Relaxed surfaces of Y6Al2N (Fm-3m)

Miller indices refer to the conventional cell with roughly a = 9.6 Å. A slab's termination, or an adsorbate's site, needn't be the most stable one. Unless it was free, the lattice is the bulk crystal's, which may come from another functional.

A (100) slab (4 Al, 2 N and 12 Y atoms), relaxed in RPBE with the first 9 atoms held:
18
Lattice="6.8534 0 0 0 6.8534 0 0 0 22.6217" pbc="T T F"
Y 0 0 10.02
Al 3.427 0 10.073
Al 0 3.427 10.073
Y 3.427 3.427 10.126
Y 1.751 1.751 12.496
Y 5.103 1.751 12.496
N 3.427 3.427 12.496
Y 1.751 5.103 12.496
Y 5.103 5.103 12.496
Y 2.015 1.274 7.546
Y 5.579 2.015 7.546
Y 1.274 4.838 7.546
Y 4.838 5.579 7.546
N 0 0 7.683
Al 3.427 0 14.554
Al 0 3.427 14.554
Y 3.427 3.427 14.864
Y 0 0 15.018

A (100) slab (4 Al, 2 N and 12 Y atoms), relaxed in RPBE with the first 9 atoms held:
18
Lattice="6.8534 0 0 0 6.8534 0 0 0 22.6217" pbc="T T F"
Y 2.015 1.274 6.296
Y 5.579 2.015 6.296
Y 1.274 4.838 6.296
Y 4.838 5.579 6.296
N 0 0 6.433
Y 0 0 8.77
Al 3.427 0 8.823
Al 0 3.427 8.823
Y 3.427 3.427 8.876
Y 1.781 1.692 11.332
Y 5.161 1.781 11.332
N 3.427 3.427 11.282
Y 1.692 5.073 11.332
Y 5.073 5.161 11.332
Al 3.427 0 13.381
Al 0 3.427 13.381
Y 3.427 3.427 13.668
Y 0 0 13.87

A (100) slab with N added as an adsorbate (4 Al, 3 N and 12 Y atoms), relaxed in RPBE with the first 9 atoms held:
19
Lattice="6.8534 0 0 0 6.8534 0 0 0 22.6217" pbc="T T F"
Y 0 0 6.353
Y 3.427 3.427 6.508
Al 3.427 0 6.817
Al 0 3.427 6.817
Y 1.751 1.751 8.876
Y 5.103 1.751 8.876
N 3.427 3.427 8.876
Y 1.751 5.103 8.876
Y 5.103 5.103 8.876
Y 3.427 3.426 11.338
Y 6.852 0 11.432
Al 6.852 3.426 11.431
Al 3.426 6.852 11.431
N 3.426 3.425 13.695
N 0 6.852 13.694
Y 1.73 1.714 13.813
Y 5.139 1.729 13.816
Y 1.715 5.123 13.814
Y 5.123 5.138 13.816

A (100) slab (4 Al, 2 N and 12 Y atoms), relaxed in RPBE with the first 9 atoms held:
18
Lattice="6.8534 0 0 0 6.8534 0 0 0 22.6217" pbc="T T F"
Y 0 0 6.353
Y 3.427 3.427 6.508
Al 3.427 0 6.817
Al 0 3.427 6.817
Y 1.751 1.751 8.876
Y 5.103 1.751 8.876
N 3.427 3.427 8.876
Y 1.751 5.103 8.876
Y 5.103 5.103 8.876
Y 3.427 3.426 11.306
Y 6.852 0 11.366
Al 6.852 3.426 11.472
Al 3.426 6.852 11.472
Y 1.737 1.572 13.782
Y 5.281 1.736 13.785
Y 1.573 5.116 13.783
Y 5.117 5.28 13.786
N 0 6.852 13.758

A (100) slab with H added as an adsorbate (4 Al, 1 H, 2 N and 12 Y atoms), relaxed in RPBE with the first 9 atoms held:
19
Lattice="6.8534 0 0 0 6.8534 0 0 0 22.6217" pbc="T T F"
Y 0 0 6.353
Y 3.427 3.427 6.508
Al 3.427 0 6.817
Al 0 3.427 6.817
Y 1.751 1.751 8.876
Y 5.103 1.751 8.876
N 3.427 3.427 8.876
Y 1.751 5.103 8.876
Y 5.103 5.103 8.876
Al 6.834 3.449 11.264
Al 3.438 6.848 11.28
Y 0.005 0.002 11.44
Y 3.411 3.415 11.384
N 0.028 0.024 13.718
Y 2.152 1.164 13.946
Y 5.666 2.062 13.929
Y 1.201 4.772 13.908
Y 4.772 5.65 13.927
H 4.177 0.727 14.949

A (100) slab with H added as an adsorbate (4 Al, 1 H, 2 N and 12 Y atoms), relaxed in RPBE with the first 9 atoms held:
19
Lattice="6.8534 0 0 0 6.8534 0 0 0 22.6217" pbc="T T F"
Y 0 0 6.353
Y 3.427 3.427 6.508
Al 3.427 0 6.817
Al 0 3.427 6.817
Y 1.751 1.751 8.876
Y 5.103 1.751 8.876
N 3.427 3.427 8.876
Y 1.751 5.103 8.876
Y 5.103 5.103 8.876
Al 3.427 0 11.317
Al 0 3.427 11.317
Y 0 0 11.405
Y 3.427 3.427 11.367
N 0 0 13.742
H 3.427 3.427 13.671
Y 2.017 1.264 13.877
Y 5.589 2.017 13.877
Y 1.264 4.837 13.877
Y 4.837 5.589 13.877

A (100) slab with OH added as an adsorbate (4 Al, 1 H, 2 N, 1 O and 12 Y atoms), relaxed in RPBE with the first 9 atoms held:
20
Lattice="6.8534 0 0 0 6.8534 0 0 0 22.6217" pbc="T T F"
Y 0 0 6.353
Y 3.427 3.427 6.508
Al 3.427 0 6.817
Al 0 3.427 6.817
Y 1.751 1.751 8.876
Y 5.103 1.751 8.876
N 3.427 3.427 8.876
Y 1.751 5.103 8.876
Y 5.103 5.103 8.876
Al 6.826 3.419 11.264
Al 3.432 6.831 11.29
Y 6.84 0.038 11.427
Y 3.452 3.417 11.391
N 6.839 0.012 13.694
Y 1.196 4.735 13.831
Y 2.119 1.178 13.922
Y 5.664 2.067 14.012
Y 4.811 5.671 13.957
O 4.091 0.779 15.205
H 4.075 0.794 16.179

A (100) slab with OH added as an adsorbate (4 Al, 1 H, 2 N, 1 O and 12 Y atoms), relaxed in RPBE with the first 9 atoms held:
20
Lattice="6.8534 0 0 0 6.8534 0 0 0 22.6217" pbc="T T F"
Y 0 0 6.353
Y 3.427 3.427 6.508
Al 3.427 0 6.817
Al 0 3.427 6.817
Y 1.751 1.751 8.876
Y 5.103 1.751 8.876
N 3.427 3.427 8.876
Y 1.751 5.103 8.876
Y 5.103 5.103 8.876
Al 3.427 0 11.307
Al 0 3.427 11.304
Y 0 0 11.424
Y 3.427 3.427 11.375
N 0 0 13.742
Y 2.098 1.188 13.892
Y 5.607 2.048 13.878
Y 1.247 4.805 13.878
Y 4.756 5.666 13.892
O 0 3.427 15.256
H 0 3.427 16.23

A (100) slab with Al2Y2 beyond the crystal's formula (6 Al, 2 N and 14 Y atoms), relaxed in r2SCAN:
22
Lattice="6.7945 0 0 0 6.7945 0 0 0 25.0064" pbc="T T F"
Y 0 0 7.5
Y 3.397 3.397 7.707
Al 3.397 0 8
Al 0 3.397 8
Y 1.718 1.718 10.038
Y 5.076 1.718 10.038
Y 1.718 5.076 10.038
Y 5.076 5.076 10.038
N 3.397 3.397 10.064
Y 3.397 3.397 12.409
Al 3.397 0 12.503
Al 0 3.397 12.503
Y 0 0 12.598
N 0 0 14.942
Y 1.679 1.679 14.968
Y 5.115 1.679 14.968
Y 1.679 5.115 14.968
Y 5.115 5.115 14.968
Al 3.397 0 17.006
Al 0 3.397 17.006
Y 0 0 17.299
Y 3.397 3.397 17.507

A (100) slab with Al4Y8 beyond the crystal's formula (12 Al, 4 N and 32 Y atoms), relaxed in r2SCAN:
48
Lattice="6.7945 0 0 0 13.5891 0 0 0 29.7134" pbc="T T F"
Y 1.684 5.065 8.463
Y 5.111 5.065 8.463
Y 0 7.632 9.614
Y 3.397 2.698 9.945
Y 0 13.504 9.888
Al 0 3.049 10.145
Al 3.397 7.12 10.062
Y 3.397 10.323 10.116
Al 0 10.457 10.475
Al 3.397 13.392 10.491
Y 1.705 5.048 11.94
Y 5.09 5.048 11.94
N 3.397 3.36 12.337
Y 1.759 8.506 12.421
Y 5.035 8.506 12.421
Y 1.678 1.694 12.535
Y 5.117 1.694 12.535
N 3.397 10.211 12.535
Y 1.724 11.889 12.537
Y 5.071 11.889 12.537
Y 3.397 3.649 14.596
Al 0 3.442 14.75
Y 0 6.736 14.837
Al 3.397 6.86 14.788
Al 0 10.126 14.925
Y 3.397 10.251 14.877
Al 3.397 13.544 14.964
Y 0 13.337 15.118
Y 1.72 1.703 17.179
Y 5.075 1.703 17.179
Y 1.673 5.097 17.176
Y 5.121 5.097 17.176
N 0 6.775 17.178
Y 1.638 8.48 17.292
Y 5.157 8.48 17.292
N 0 0.037 17.377
Y 1.693 11.938 17.774
Y 5.102 11.938 17.774
Al 0 3.594 19.222
Al 3.397 6.529 19.239
Al 3.397 0.349 19.569
Y 0 6.663 19.597
Al 0 9.866 19.652
Y 0 0.699 19.769
Y 3.397 3.483 19.825
Y 3.397 9.354 20.1
Y 1.714 11.922 21.251
Y 5.081 11.922 21.251

A (100) slab with Al8Y16 beyond the crystal's formula (12 Al, 2 N and 28 Y atoms), relaxed in r2SCAN:
42
Lattice="6.7945 0 0 0 13.5891 0 0 0 25.0064" pbc="T T F"
Y 0 6.848 7.529
Y 3.397 10.209 7.502
Y 0 13.547 7.512
Y 3.397 3.421 7.7
Al 0 3.414 8.013
Al 3.397 6.83 8.004
Al 0 10.196 7.966
Al 3.397 13.579 7.983
Y 1.725 1.713 10.021
Y 5.07 1.713 10.021
N 3.397 3.411 10.04
Y 1.726 5.103 10.04
Y 5.068 5.103 10.04
Y 1.699 8.533 10.041
Y 5.095 8.533 10.041
Y 1.698 11.872 10.042
Y 5.097 11.872 10.042
Y 3.397 3.373 12.403
Al 3.397 0.003 12.485
Al 0 3.405 12.484
Al 3.397 6.787 12.523
Al 0 10.189 12.521
Y 3.397 10.222 12.516
Y 0 13.559 12.49
Y 0 6.819 12.603
Y 1.698 1.659 14.965
Y 5.096 1.659 14.965
Y 1.671 5.089 14.966
Y 5.123 5.089 14.966
N 0 6.781 14.966
Y 1.673 8.479 14.985
Y 5.122 8.479 14.985
Y 1.7 11.909 14.964
Y 5.095 11.909 14.964
Al 0 3.362 17.002
Al 3.397 6.778 16.993
Al 0 10.202 17.024
Al 3.397 13.585 17.04
Y 0 6.771 17.306
Y 3.397 3.344 17.478
Y 3.397 10.234 17.494
Y 0 13.572 17.505

A (100) slab with NY4 beyond the crystal's formula (4 Al, 3 N and 16 Y atoms), relaxed in r2SCAN:
23
Lattice="6.7945 0 0 0 6.7945 0 0 0 24.9089" pbc="T T F"
Y 4.802 1.247 7.453
Y 1.247 1.992 7.453
Y 5.547 4.802 7.453
Y 1.992 5.547 7.453
N 0 0 7.662
Al 3.397 0 9.941
Al 0 3.397 9.941
Y 0 0 10.008
Y 3.397 3.397 9.958
Y 4.659 1.388 12.454
Y 1.388 2.135 12.454
N 3.397 3.397 12.454
Y 5.407 4.659 12.454
Y 2.135 5.407 12.454
Y 0 0 14.9
Al 3.397 0 14.968
Al 0 3.397 14.968
Y 3.397 3.397 14.951
N 0 0 17.247
Y 4.802 1.247 17.455
Y 1.247 1.992 17.455
Y 5.547 4.802 17.455
Y 1.992 5.547 17.455

A (100) slab with Al2Y4 beyond the crystal's formula (10 Al, 4 N and 28 Y atoms), relaxed in r2SCAN:
42
Lattice="6.7945 0 0 0 13.5891 0 0 0 25.0064" pbc="T T F"
Y 0 0.291 7.506
Y 0 6.514 7.501
Y 3.397 3.398 7.726
Y 3.397 10.18 7.758
Al 0 3.404 8.017
Al 3.397 6.815 8.013
Al 3.397 13.572 8.002
N 3.397 10.183 10.004
Y 1.73 1.718 10.092
Y 5.064 1.718 10.092
N 3.397 3.402 10.067
Y 1.726 5.08 10.091
Y 5.069 5.08 10.091
Y 1.735 8.473 10.075
Y 5.059 8.473 10.075
Y 1.74 11.902 10.061
Y 5.055 11.902 10.061
Y 3.397 3.412 12.444
Y 3.397 10.187 12.395
Al 3.397 13.56 12.444
Al 3.397 6.822 12.517
Al 0 10.165 12.489
Al 0 3.426 12.562
Y 0 6.799 12.612
Y 0 13.574 12.563
Y 1.667 1.679 14.914
Y 5.127 1.679 14.914
Y 1.658 5.084 14.945
Y 5.137 5.084 14.945
Y 1.662 8.513 14.932
Y 5.132 8.513 14.932
Y 1.672 11.906 14.916
Y 5.123 11.906 14.916
N 0 13.585 14.939
N 0 6.804 15.003
Al 0 3.414 17.005
Al 0 10.171 16.993
Al 3.397 13.582 16.99
Y 0 6.806 17.249
Y 0 -0.001 17.281
Y 3.397 3.107 17.5
Y 3.397 10.473 17.506

A (100) slab with Y8 beyond the crystal's formula (8 Al, 4 N and 32 Y atoms), relaxed in r2SCAN:
44
Lattice="6.7945 0 0 0 13.5891 0 0 0 24.9089" pbc="T T F"
Y 1.63 1.638 7.628
Y 5.165 1.638 7.628
Y 1.63 11.952 7.628
Y 5.165 11.952 7.628
N 0 0 7.734
Y 1.705 5.113 7.669
Y 5.089 5.113 7.669
Y 1.705 8.476 7.669
Y 5.089 8.476 7.669
Al 3.397 0 10.013
Al 0 3.374 9.992
Y 0 6.795 9.998
Al 3.397 6.795 9.987
Al 0 10.215 9.992
Y 0 0 10.075
Y 3.397 3.307 10.081
Y 3.397 10.282 10.081
Y 1.732 5.06 12.393
Y 5.062 5.06 12.393
Y 1.732 8.529 12.393
Y 5.062 8.529 12.393
Y 1.732 1.735 12.516
Y 5.062 1.735 12.516
N 3.397 3.397 12.454
N 3.397 10.192 12.454
Y 1.732 11.854 12.516
Y 5.062 11.854 12.516
Y 3.397 3.488 14.828
Y 0 6.795 14.834
Y 3.397 10.101 14.828
Y 0 0 14.911
Al 3.397 0 14.922
Al 0 3.42 14.917
Al 3.397 6.795 14.896
Al 0 10.169 14.917
Y 1.705 1.682 17.24
Y 5.089 1.682 17.24
N 0 6.795 17.175
Y 1.705 11.907 17.24
Y 5.089 11.907 17.24
Y 1.63 5.157 17.281
Y 5.165 5.157 17.281
Y 1.63 8.432 17.281
Y 5.165 8.432 17.281
